Relaxed structures from a DFT study of these cases:
- bis(ethylbenzene)molybdenum adsorbed on a full inhibitor layer of aniline (bound by aniline + OH* → C6H6N* + H2O; 4.5 per nm²) on amorphous Al2O3 with 7.2 OH per nm²
- the reaction [C6H6N]* + Mo(PhEt)2 → [C6H6N]Mo(PhEt)* + PhEt (Mo(PhEt)2 = bis(ethylbenzene)molybdenum) at a full inhibitor layer of aniline (bound by aniline + OH* → C6H6N* + H2O; 4.5 per nm²) on amorphous Al2O3 with 7.2 OH per nm²
- the reaction O-H* + Mo(PhEt)2 → O-Mo(PhEt)(PhEt·H)* (Mo(PhEt)2 = bis(ethylbenzene)molybdenum) at a full inhibitor layer of aniline (bound by aniline + OH* → C6H6N* + H2O; 4.5 per nm²) on amorphous Al2O3 with 7.2 OH per nm²
- bis(ethylbenzene)molybdenum adsorbed on a full inhibitor layer of aniline (bound by aniline + OH* → C6H6N* + H2O; 4.5 per nm²), less one molecule per cell, on amorphous Al2O3 with 7.2 OH per nm²
- the reaction [C6H6N]* + Mo(PhEt)2 → [C6H6N]Mo(PhEt)* + PhEt (Mo(PhEt)2 = bis(ethylbenzene)molybdenum) at a full inhibitor layer of aniline (bound by aniline + OH* → C6H6N* + H2O; 4.5 per nm²), less one molecule per cell, on amorphous Al2O3 with 7.2 OH per nm²
- the reaction O-H* + Mo(PhEt)2 → O-Mo(PhEt)(PhEt·H)* (Mo(PhEt)2 = bis(ethylbenzene)molybdenum) at a full inhibitor layer of aniline (bound by aniline + OH* → C6H6N* + H2O; 4.5 per nm²), less one molecule per cell, on amorphous Al2O3 with 7.2 OH per nm²

They can include metastable forms and reference structures, such as a clean host or a free molecule. Learned potentials proposed many of the starting structures, and made any amorphous part.

A slab (Al36C46H59MoN5O56), relaxed in r2SCAN+rVV10 with the first 52 atoms held:
203
Lattice="10.3634 0 0 -0.0736 10.699 0 0 0 35" pbc="T T F"
H 0.559 4.656 6
H 9.607 0.713 6.199
H 5.632 10.403 6.731
O 0.467 5.129 6.829
O 9.748 10.666 6.761
H 9.216 6.821 7.071
O 5.081 10.394 7.52
H 5.85 3.325 7.611
H 1.074 0.032 7.696
O 8.667 6.339 7.703
O 9.895 2.857 7.856
O 7.309 9.059 7.923
O 7.394 1.112 8.008
O 5.21 2.731 8.013
O 2.407 3.369 8.13
Al 9.449 4.684 8.081
Al 1.776 5.05 8.104
O 2.843 6.349 8.106
Al 8.641 10.293 8.097
O 1.708 0.529 8.281
Al 1.059 2.227 8.485
Al 5.694 1.061 8.626
O 7.882 4.029 8.639
O 9.609 8.793 8.656
Al 8.473 2.212 8.85
Al 5.698 9.097 8.78
Al 8.071 7.672 8.858
O 3.776 9.044 9.201
Al 3.864 3.176 9.336
O 0.419 4.942 9.326
O 9.387 0.712 9.424
Al 3.141 7.388 9.432
O 4.031 1.361 9.509
O 6.329 7.542 9.528
Al 2.936 10.63 9.5
O 5.972 10.427 9.972
Al 6.879 4.149 10.114
O 0.801 2.328 10.245
O 5.134 4.168 10.174
Al 10.305 8.272 10.16
O 1.593 7.613 10.329
O 9.011 7.104 10.36
O 7.605 2.534 10.503
O 2.728 4.054 10.619
Al 0.226 0.58 10.739
O 4.096 6.629 10.674
Al 0.954 4.024 10.781
O 1.936 10.629 10.955
O 7.274 5.504 11.122
Al 5.875 6.843 11.183
O 9.971 9.604 11.252
Al 4.009 4.947 11.604
Al 5.866 10.111 11.639
Al 8.893 5.933 11.711
O 10.071 4.556 11.954
Al 7.997 1.805 12.09
Al 1.995 7.287 12.083
O 9.72 1.311 12.206
O 6.369 8.46 12.217
O 4.38 10.561 12.507
O 6.872 0.528 12.595
O 2.491 5.663 12.563
O 5.244 5.956 12.612
O 0.29 7.434 12.671
Al 2.542 10.399 12.683
O 4.47 3.586 12.788
Al 10.096 9.129 12.904
O 2.746 8.548 13.069
O 7.572 3.11 13.15
O 2.314 1.422 13.327
O 8.637 5.933 13.516
O 0.874 10.242 13.532
Al 0.358 1.225 13.725
Al 3.513 2.539 13.813
Al 5.991 3.378 13.754
Al 9.738 4.356 13.824
Al 7.097 8.557 13.904
Al 5.411 0.237 14.028
O 8.844 8.583 13.98
Al 2.284 5.409 14.294
Al 5.163 6.177 14.309
O 0.258 2.894 14.351
O 5.09 1.919 14.494
O 0.585 5.523 14.541
Al 9.975 7.043 14.478
O 2.613 3.735 14.797
O 6.51 7.173 14.791
H 1.655 3.365 14.852
O 6.032 4.731 14.911
O 3.521 6.578 14.86
O 4.01 9.899 14.916
O 6.68 10.041 14.856
O 9.394 0.89 14.97
Al 2.888 8.336 14.951
Al 7.654 5.61 15.095
O 1.038 8.047 15.18
O 8.659 4.138 15.305
Al 8.106 0.056 15.834
Al 9.31 2.553 15.803
H 4.125 9.885 15.887
H 1.989 1.486 16.02
H 6.773 2.136 16.063
N 8.873 6.734 16.086
H 0.963 8.08 16.145
H 8.477 7.653 16.314
N 7.55 1.739 16.588
N 3.01 8.564 16.856
H 1.036 6.168 17.034
H 4.81 6.569 16.957
H 4.02 0.616 17.095
C 2.052 1.463 17.104
N 8.744 9.612 17.059
H 9.757 9.674 17.098
H 2.501 9.381 17.189
N 10.314 2.684 17.318
C 9.27 6.173 17.36
H 5.387 2.976 17.561
H 6.173 9.271 17.638
C 3.187 0.938 17.711
C 0.229 5.964 17.727
C 1.023 2.044 17.875
C 4.281 6.744 17.884
C 7.239 1.96 17.97
H 9.813 3.192 18.041
H 7.222 6.044 17.994
C 3.336 7.781 17.954
C 6.072 2.63 18.332
C 8.257 5.849 18.265
C 8.225 9.253 18.304
C 6.843 9.134 18.487
H 9.006 0.99 18.717
H 5.344 5.205 18.903
C 8.098 1.514 18.977
C 0.535 5.454 18.986
C 4.596 5.981 18.997
C 3.308 0.866 19.092
H 1.571 5.285 19.249
C 2.748 8.021 19.212
C 1.169 1.971 19.278
H 2.025 8.826 19.301
H 10.14 9.112 19.275
C 9.064 9.03 19.405
H 4.195 0.446 19.548
C 8.557 5.346 19.52
C 5.76 2.827 19.673
C 6.319 8.841 19.737
C 2.274 1.382 19.866
H 0.388 2.4 19.897
H 4.828 3.317 19.928
C 9.886 5.152 19.886
H 5.245 8.757 19.855
H 7.755 5.108 20.208
C 3.992 6.217 20.226
C 7.785 1.723 20.31
C 3.07 7.255 20.322
C 8.536 8.725 20.649
C 6.614 2.38 20.671
C 7.157 8.637 20.827
H 2.334 1.334 20.947
H 10.129 4.759 20.867
H 8.459 1.346 21.071
H 4.25 5.617 21.092
H 2.578 7.46 21.266
H 9.208 8.562 21.484
H 2.081 9.725 21.472
H 0.279 0.639 21.746
H 6.368 2.535 21.716
H 6.741 8.398 21.799
H 3.71 2.535 22.008
H 1.745 3.887 22.182
C 1.63 9.863 22.448
C 0.643 0.091 22.608
H 7.785 0.13 23.044
H 5.184 0.77 22.973
C 3.626 2.28 23.059
H 1.587 6.171 23.184
H 9.373 2.071 23.262
C 1.771 4.006 23.271
H 3.258 5.595 23.271
H 2.94 8.449 23.454
C 4.474 1.287 23.609
H 0.748 3.865 23.633
C 2.241 5.418 23.628
C 2.114 9.144 23.567
C 0.075 0.337 23.882
C 2.655 2.94 23.856
C 7.944 0.628 24.004
Mo 2.329 0.67 24.046
C 9.311 1.312 24.049
H 7.144 1.354 24.154
H 2.239 5.567 24.71
C 1.533 9.354 24.84
H 7.793 10.57 24.788
C 4.382 0.969 24.986
H 9.429 1.838 25.002
C 0.492 10.3 24.996
C 2.56 2.597 25.23
H 5.023 0.206 25.413
H 1.91 8.817 25.702
C 3.426 1.626 25.796
H 1.813 3.079 25.851
H 0.072 10.483 25.98
H 3.339 1.371 26.845

A slab (Al36C46H59MoN5O56), relaxed in r2SCAN+rVV10 with the first 52 atoms held:
203
Lattice="10.3634 0 0 -0.0736 10.699 0 0 0 35" pbc="T T F"
H 0.559 4.656 6
H 9.607 0.713 6.199
H 5.632 10.403 6.731
O 0.467 5.129 6.829
O 9.748 10.666 6.761
H 9.216 6.821 7.071
O 5.081 10.394 7.52
H 5.85 3.325 7.611
H 1.074 0.032 7.696
O 8.667 6.339 7.703
O 9.895 2.857 7.856
O 7.309 9.059 7.923
O 7.394 1.112 8.008
O 5.21 2.731 8.013
O 2.407 3.369 8.13
Al 9.449 4.684 8.081
Al 1.776 5.05 8.104
O 2.843 6.349 8.106
Al 8.641 10.293 8.097
O 1.708 0.529 8.281
Al 1.059 2.227 8.485
Al 5.694 1.061 8.626
O 7.882 4.029 8.639
O 9.609 8.793 8.656
Al 8.473 2.212 8.85
Al 5.698 9.097 8.78
Al 8.071 7.672 8.858
O 3.776 9.044 9.201
Al 3.864 3.176 9.336
O 0.419 4.942 9.326
O 9.387 0.712 9.424
Al 3.141 7.388 9.432
O 4.031 1.361 9.509
O 6.329 7.542 9.528
Al 2.936 10.63 9.5
O 5.972 10.427 9.972
Al 6.879 4.149 10.114
O 0.801 2.328 10.245
O 5.134 4.168 10.174
Al 10.305 8.272 10.16
O 1.593 7.613 10.329
O 9.011 7.104 10.36
O 7.605 2.534 10.503
O 2.728 4.054 10.619
Al 0.226 0.58 10.739
O 4.096 6.629 10.674
Al 0.954 4.024 10.781
O 1.936 10.629 10.955
O 7.274 5.504 11.122
Al 5.875 6.843 11.183
O 9.971 9.604 11.252
Al 4.009 4.947 11.604
Al 5.864 10.109 11.639
Al 8.893 5.933 11.712
O 10.07 4.554 11.953
Al 7.995 1.804 12.09
Al 1.993 7.287 12.082
O 9.718 1.312 12.204
O 6.369 8.461 12.22
O 4.379 10.56 12.508
O 6.87 0.527 12.595
O 2.49 5.663 12.561
O 5.244 5.956 12.612
O 0.286 7.43 12.667
Al 2.54 10.398 12.682
O 4.472 3.584 12.788
Al 10.096 9.127 12.904
O 7.57 3.11 13.149
O 2.741 8.548 13.069
O 2.315 1.42 13.325
O 8.635 5.928 13.517
O 0.87 10.244 13.533
Al 0.354 1.226 13.723
Al 3.514 2.537 13.812
Al 5.991 3.374 13.757
Al 9.735 4.352 13.822
Al 7.097 8.559 13.91
Al 5.417 0.235 14.026
O 8.844 8.578 13.979
Al 2.281 5.408 14.291
Al 5.165 6.179 14.309
O 0.261 2.894 14.351
O 5.091 1.915 14.495
O 0.583 5.521 14.538
Al 9.971 7.04 14.477
H 1.657 3.365 14.848
O 2.615 3.737 14.791
O 6.512 7.172 14.794
O 6.03 4.73 14.913
O 3.52 6.575 14.858
O 4.034 9.867 14.915
O 6.688 10.047 14.862
O 9.387 0.898 14.968
Al 2.887 8.329 14.954
Al 7.653 5.605 15.097
O 1.035 8.047 15.173
O 8.656 4.129 15.304
Al 8.11 0.061 15.843
Al 9.319 2.554 15.81
H 1.958 1.48 15.93
H 4.167 9.845 15.883
N 8.874 6.717 16.09
H 0.958 8.102 16.138
H 6.785 2.151 16.15
H 8.48 7.633 16.33
N 7.576 1.736 16.64
H 4.061 0.682 16.908
N 3.001 8.558 16.863
C 2.078 1.479 17.009
H 1.062 6.247 16.997
H 4.594 6.383 16.988
N 8.768 9.598 17.037
H 9.781 9.661 17.064
H 2.545 9.413 17.179
N 10.338 2.67 17.315
C 9.302 6.143 17.349
C 3.253 0.988 17.562
H 6.203 9.266 17.639
H 5.479 2.996 17.721
C 0.276 5.992 17.695
C 1.081 2.051 17.824
C 4.147 6.672 17.93
C 7.317 1.927 18.039
H 7.27 5.894 18.008
C 3.306 7.797 17.983
H 9.851 3.161 18.058
C 8.319 5.752 18.259
C 8.264 9.198 18.274
C 6.178 2.611 18.46
C 6.883 9.088 18.471
H 9.092 0.912 18.704
C 3.448 0.94 18.934
C 0.627 5.481 18.94
C 8.197 1.433 19.007
H 5.128 5.103 18.984
C 4.453 5.945 19.07
C 1.299 1.997 19.219
H 1.675 5.365 19.189
H 10.191 8.975 19.206
H 4.369 0.547 19.34
C 2.799 8.149 19.252
H 2.166 9.028 19.332
C 9.115 8.917 19.351
C 8.664 5.241 19.501
C 6.372 8.757 19.717
C 2.448 1.447 19.758
C 5.898 2.751 19.816
C 10.007 5.113 19.847
H 5.3 8.684 19.847
H 0.538 2.417 19.869
H 4.977 3.237 20.119
H 7.886 4.946 20.194
C 3.936 6.299 20.311
C 7.915 1.58 20.356
C 3.11 7.417 20.387
C 8.598 8.571 20.588
H 2.579 1.439 20.835
C 6.759 2.231 20.773
H 10.283 4.717 20.816
C 7.222 8.499 20.787
H 8.598 1.154 21.083
H 4.187 5.735 21.202
H 2.711 7.73 21.345
H 9.279 8.348 21.403
H 4.504 10.688 21.448
H 2.061 10.166 21.683
H 6.518 2.312 21.827
H 6.813 8.231 21.754
H 2.473 3.41 21.862
H 0.237 2.517 22.127
C 4.08 10.48 22.423
C 2.701 10.18 22.56
H 4.779 3.655 22.78
H 0.819 7.656 22.836
C 2.658 3.213 22.913
H 8.756 3.931 22.984
H 10.255 4.867 23.08
C 0.185 2.714 23.202
H 0.114 10.045 23.169
C 3.965 3.365 23.435
H 6.041 0.018 23.465
C 9.737 3.986 23.464
C 4.911 10.494 23.567
H 10.04 1.856 23.654
C 1.581 2.814 23.748
C 0.475 8.013 23.81
C 2.131 9.905 23.829
Mo 3.253 1.248 23.944
H 9.782 7.752 23.909
C 0.683 9.524 23.945
H 9.587 4.136 24.535
H 1.032 7.47 24.576
C 4.211 3.127 24.808
C 4.36 10.218 24.841
H 0.296 9.866 24.909
C 2.977 9.932 24.97
C 1.84 2.578 25.122
H 5.214 3.223 25.206
C 3.146 2.733 25.653
H 4.99 10.242 25.721
H 1.032 2.248 25.768
H 2.556 9.734 25.95
H 3.331 2.531 26.701

A slab (Al36C46H59MoN5O56), relaxed in r2SCAN+rVV10 with the first 52 atoms held:
203
Lattice="10.3634 0 0 -0.0736 10.699 0 0 0 35" pbc="T T F"
H 0.559 4.656 6
H 9.607 0.713 6.199
H 5.632 10.403 6.731
O 0.467 5.129 6.829
O 9.748 10.666 6.761
H 9.216 6.821 7.071
O 5.081 10.394 7.52
H 5.85 3.325 7.611
H 1.074 0.032 7.696
O 8.667 6.339 7.703
O 9.895 2.857 7.856
O 7.309 9.059 7.923
O 7.394 1.112 8.008
O 5.21 2.731 8.013
O 2.407 3.369 8.13
Al 9.449 4.684 8.081
Al 1.776 5.05 8.104
O 2.843 6.349 8.106
Al 8.641 10.293 8.097
O 1.708 0.529 8.281
Al 1.059 2.227 8.485
Al 5.694 1.061 8.626
O 7.882 4.029 8.639
O 9.609 8.793 8.656
Al 8.473 2.212 8.85
Al 5.698 9.097 8.78
Al 8.071 7.672 8.858
O 3.776 9.044 9.201
Al 3.864 3.176 9.336
O 0.419 4.942 9.326
O 9.387 0.712 9.424
Al 3.141 7.388 9.432
O 4.031 1.361 9.509
O 6.329 7.542 9.528
Al 2.936 10.63 9.5
O 5.972 10.427 9.972
Al 6.879 4.149 10.114
O 0.801 2.328 10.245
O 5.134 4.168 10.174
Al 10.305 8.272 10.16
O 1.593 7.613 10.329
O 9.011 7.104 10.36
O 7.605 2.534 10.503
O 2.728 4.054 10.619
Al 0.226 0.58 10.739
O 4.096 6.629 10.674
Al 0.954 4.024 10.781
O 1.936 10.629 10.955
O 7.274 5.504 11.122
Al 5.875 6.843 11.183
O 9.971 9.604 11.252
Al 4.009 4.947 11.604
Al 5.866 10.111 11.639
Al 8.894 5.932 11.711
O 10.071 4.554 11.954
Al 7.997 1.805 12.09
Al 1.994 7.287 12.084
O 9.72 1.314 12.204
O 6.368 8.459 12.216
O 4.379 10.557 12.509
O 6.871 0.528 12.594
O 2.492 5.664 12.565
O 5.243 5.956 12.613
O 0.287 7.43 12.667
Al 2.541 10.397 12.684
O 4.471 3.584 12.786
Al 10.096 9.127 12.904
O 7.57 3.111 13.148
O 2.743 8.547 13.072
O 2.314 1.421 13.326
O 8.635 5.928 13.515
O 0.872 10.243 13.531
Al 0.358 1.225 13.722
Al 3.512 2.54 13.811
Al 5.989 3.375 13.753
Al 9.737 4.351 13.823
Al 7.094 8.554 13.904
Al 5.407 0.235 14.029
O 8.841 8.579 13.976
Al 2.282 5.411 14.296
Al 5.161 6.179 14.31
O 0.264 2.893 14.355
O 5.088 1.918 14.494
O 0.582 5.521 14.538
Al 9.969 7.039 14.476
H 1.653 3.365 14.846
O 2.613 3.737 14.794
O 6.51 7.171 14.792
O 6.027 4.729 14.911
O 3.519 6.581 14.867
O 4.006 9.898 14.922
O 6.677 10.039 14.854
O 9.39 0.892 14.962
Al 2.88 8.338 14.959
Al 7.651 5.603 15.093
O 1.029 8.046 15.172
O 8.658 4.129 15.303
Al 8.104 0.057 15.825
Al 9.317 2.549 15.806
H 4.12 9.898 15.893
H 2.009 1.503 16.017
H 6.775 2.147 16.085
N 8.869 6.72 16.083
H 0.949 8.105 16.136
H 8.474 7.636 16.321
N 7.554 1.734 16.595
N 2.975 8.584 16.866
H 1.044 6.233 17.018
H 4.595 6.438 17.029
N 8.762 9.605 17.029
H 4.067 0.68 17.08
C 2.078 1.477 17.101
H 9.774 9.678 17.058
H 2.503 9.436 17.169
N 10.315 2.654 17.328
C 9.28 6.143 17.345
H 5.447 3.027 17.629
H 6.198 9.246 17.634
C 3.229 0.98 17.701
C 0.248 5.978 17.706
C 1.038 2.028 17.878
C 7.267 1.936 17.984
H 7.237 5.912 17.977
C 4.119 6.717 17.96
C 3.263 7.83 17.994
H 9.807 3.145 18.058
C 8.282 5.757 18.241
C 8.262 9.19 18.262
C 6.131 2.638 18.38
C 6.883 9.062 18.461
H 9.014 0.898 18.681
C 8.125 1.438 18.967
H 5.098 5.165 19.037
C 0.579 5.457 18.952
C 3.36 0.91 19.081
C 4.406 5.994 19.108
H 1.622 5.33 19.214
H 10.193 8.994 19.19
C 1.188 1.946 19.28
C 2.722 8.176 19.25
C 9.12 8.914 19.335
H 2.078 9.048 19.317
H 4.26 0.51 19.531
C 8.606 5.238 19.484
C 5.844 2.809 19.731
C 6.38 8.705 19.704
C 9.943 5.093 19.843
H 5.309 8.622 19.838
C 2.314 1.391 19.863
H 0.396 2.343 19.907
H 4.933 3.322 20.015
H 7.817 4.948 20.167
C 7.834 1.613 20.309
C 3.852 6.337 20.337
C 3.011 7.445 20.393
C 8.612 8.541 20.569
C 6.691 2.299 20.705
H 10.201 4.688 20.814
C 7.237 8.44 20.766
H 2.378 1.353 20.945
H 8.502 1.186 21.047
H 4.081 5.766 21.23
H 2.567 7.743 21.337
H 9.3 8.328 21.381
H 1.845 3.652 21.719
H 6.837 8.15 21.73
H 6.462 2.428 21.757
H 0.243 0.403 21.888
H 4.087 2.597 21.982
H 2.433 10.069 22.047
H 0.859 6.211 22.49
C 2.252 3.495 22.715
C 0.693 0.244 22.864
C 3.531 2.906 22.86
H 9.971 4.058 22.875
H 7.984 10.251 22.899
C 1.904 10.353 22.951
H 8.925 1.905 23.092
H 9.672 6.503 23.282
C 0.289 6.039 23.406
H 6.9 0.581 23.742
C 0.155 4.542 23.691
C 7.899 0.142 23.803
C 8.973 1.222 23.946
C 1.489 3.872 23.853
C 10.355 0.64 24.035
Mo 2.041 1.655 24.049
C 4.067 2.684 24.152
H 0.807 6.549 24.221
C 2.507 10.146 24.216
H 5.037 2.212 24.267
H 3.496 9.707 24.282
H 9.924 4.384 24.595
H 7.846 10.16 24.657
H 8.783 1.827 24.837
C 2.045 3.654 25.142
C 0.603 0.412 25.298
C 3.323 3.065 25.296
C 1.813 10.521 25.393
H 1.468 3.927 26.02
H 0.08 0.712 26.2
H 3.722 2.886 26.288
H 2.268 10.369 26.364

A slab (Al36C46H59MoN5O56), relaxed in r2SCAN+rVV10 with the first 52 atoms held:
203
Lattice="10.3634 0 0 -0.0736 10.699 0 0 0 35" pbc="T T F"
H 0.559 4.656 6
H 9.607 0.713 6.199
H 5.632 10.403 6.731
O 0.467 5.129 6.829
O 9.748 10.666 6.761
H 9.216 6.821 7.071
O 5.081 10.394 7.52
H 5.85 3.325 7.611
H 1.074 0.032 7.696
O 8.667 6.339 7.703
O 9.895 2.857 7.856
O 7.309 9.059 7.923
O 7.394 1.112 8.008
O 5.21 2.731 8.013
O 2.407 3.369 8.13
Al 9.449 4.684 8.081
Al 1.776 5.05 8.104
O 2.843 6.349 8.106
Al 8.641 10.293 8.097
O 1.708 0.529 8.281
Al 1.059 2.227 8.485
Al 5.694 1.061 8.626
O 7.882 4.029 8.639
O 9.609 8.793 8.656
Al 8.473 2.212 8.85
Al 5.698 9.097 8.78
Al 8.071 7.672 8.858
O 3.776 9.044 9.201
Al 3.864 3.176 9.336
O 0.419 4.942 9.326
O 9.387 0.712 9.424
Al 3.141 7.388 9.432
O 4.031 1.361 9.509
O 6.329 7.542 9.528
Al 2.936 10.63 9.5
O 5.972 10.427 9.972
Al 6.879 4.149 10.114
O 0.801 2.328 10.245
O 5.134 4.168 10.174
Al 10.305 8.272 10.16
O 1.593 7.613 10.329
O 9.011 7.104 10.36
O 7.605 2.534 10.503
O 2.728 4.054 10.619
Al 0.226 0.58 10.739
O 4.096 6.629 10.674
Al 0.954 4.024 10.781
O 1.936 10.629 10.955
O 7.274 5.504 11.122
Al 5.875 6.843 11.183
O 9.971 9.604 11.252
Al 4.009 4.947 11.604
Al 5.904 10.104 11.631
Al 8.88 5.931 11.702
O 10.048 4.551 11.949
Al 7.999 1.81 12.087
Al 1.998 7.285 12.079
O 9.719 1.309 12.227
O 6.389 8.446 12.207
O 4.403 10.542 12.442
O 2.451 5.648 12.517
O 6.895 0.526 12.597
O 5.245 5.956 12.615
O 4.489 3.563 12.73
O 0.304 7.474 12.722
Al 2.566 10.406 12.762
Al 10.073 9.154 12.905
O 7.588 3.127 13.146
O 2.773 8.527 13.058
O 2.267 1.456 13.284
O 8.627 5.958 13.509
O 0.843 10.236 13.597
Al 0.344 1.217 13.746
Al 5.981 3.389 13.719
Al 3.469 2.591 13.792
Al 9.682 4.374 13.804
Al 7.071 8.541 13.898
Al 5.326 0.273 13.98
O 8.825 8.634 14.011
Al 2.268 5.34 14.249
O 0.295 2.922 14.333
Al 5.142 6.155 14.318
O 5.079 1.943 14.465
O 0.56 5.512 14.518
Al 10.015 7.063 14.49
H 1.243 3.247 14.631
O 3.589 10.218 14.717
O 2.623 3.741 14.753
O 3.486 6.521 14.793
O 6.51 7.154 14.793
O 6.528 10.008 14.831
O 6.034 4.721 14.904
Al 2.963 8.315 14.909
O 9.264 1.002 14.995
Al 7.637 5.642 15.086
O 8.612 4.141 15.283
O 1.133 8.041 15.297
H 3.326 0.037 15.471
Al 7.977 0.025 15.787
Al 9.019 2.569 15.944
H 6.604 2.041 16
N 8.915 6.717 16.089
H 8.477 7.615 16.329
H 1.054 7.903 16.255
N 7.369 1.686 16.583
N 3.791 8.443 16.58
H 9.667 9.466 16.615
H 1.163 6.115 16.81
H 3.993 9.402 16.815
H 4.247 5.756 16.892
N 8.698 9.53 16.92
H 10.305 4.083 17.17
H 0.026 0.523 17.336
N 10.153 3.086 17.335
C 9.45 6.214 17.341
H 2.044 9.914 17.316
C 2.15 0.297 17.363
C 0.989 1.014 17.356
H 4.312 0.411 17.525
C 3.384 0.962 17.493
C 1.003 2.421 17.466
H 2.308 4.16 17.5
C 3.419 2.336 17.619
C 2.243 3.091 17.603
C 0.421 5.999 17.589
H 4.377 2.841 17.695
C 4.171 6.332 17.805
C 3.9 7.711 17.757
C 6.911 1.858 17.951
H 7.538 3.907 18.086
H 6.127 10.558 18.13
H 7.467 6.163 18.213
H 6.529 8.668 18.253
C 8.624 9.166 18.275
C 8.523 5.994 18.4
C 6.303 0.813 18.624
C 7.036 3.088 18.583
H 0.381 9.307 18.612
C 0.873 5.545 18.873
C 7.413 8.796 18.869
H 4.563 4.624 19.025
C 4.355 5.686 19.021
C 3.784 8.381 18.995
H 3.555 9.442 18.998
H 1.93 5.659 19.084
C 9.779 9.113 19.065
Mo 0.567 3.344 19.684
C 8.952 5.714 19.671
H 1.264 0.403 19.829
C 5.806 0.979 19.909
C 6.523 3.266 19.86
H 9.181 0.897 20.016
C -0.035 5.54 19.978
C 4.264 6.369 20.227
C 3.955 7.724 20.201
C 7.34 8.548 20.232
H 6.623 4.232 20.339
H 5.341 0.14 20.414
C 0.931 1.226 20.444
C 9.709 8.826 20.417
C 9.913 1.546 20.48
C 5.903 2.216 20.528
H 8.236 5.694 20.486
H 2.955 1.945 20.75
H 6.384 8.281 20.664
C 1.902 2.127 20.939
H 0.312 5.796 20.97
C 8.481 8.588 21.022
H 0.258 8.812 21.003
H 3.849 8.279 21.128
H 4.411 5.856 21.168
C 9.503 2.675 21.255
H 8.457 2.915 21.369
H 5.51 2.36 21.527
C 1.512 3.282 21.694
H 3.473 4.048 21.84
C 0.118 3.458 21.909
H 8.422 8.395 22.085
C 2.534 4.118 22.399
H 10.149 4.341 22.446
H 2.239 5.174 22.38
H 5.76 4.55 22.672
H 10.292 7.05 22.808
H 6.95 6.674 23.067
C 6.625 4.568 23.327
C 7.294 5.766 23.553
H 6.535 2.464 23.77
C 2.758 3.673 23.845
H 3.078 2.629 23.881
C 7.053 3.4 23.945
C 0.102 7.15 23.881
H 0.625 8.093 24.055
H 0.759 6.334 24.19
H 3.518 4.281 24.341
H 1.83 3.75 24.418
C 8.393 5.82 24.411
H 8.516 7.95 24.36
C 9.142 7.102 24.648
C 8.152 3.438 24.795
C 8.81 4.638 25.027
H 8.496 2.532 25.278
H 9.662 4.664 25.699
H 9.343 7.212 25.718
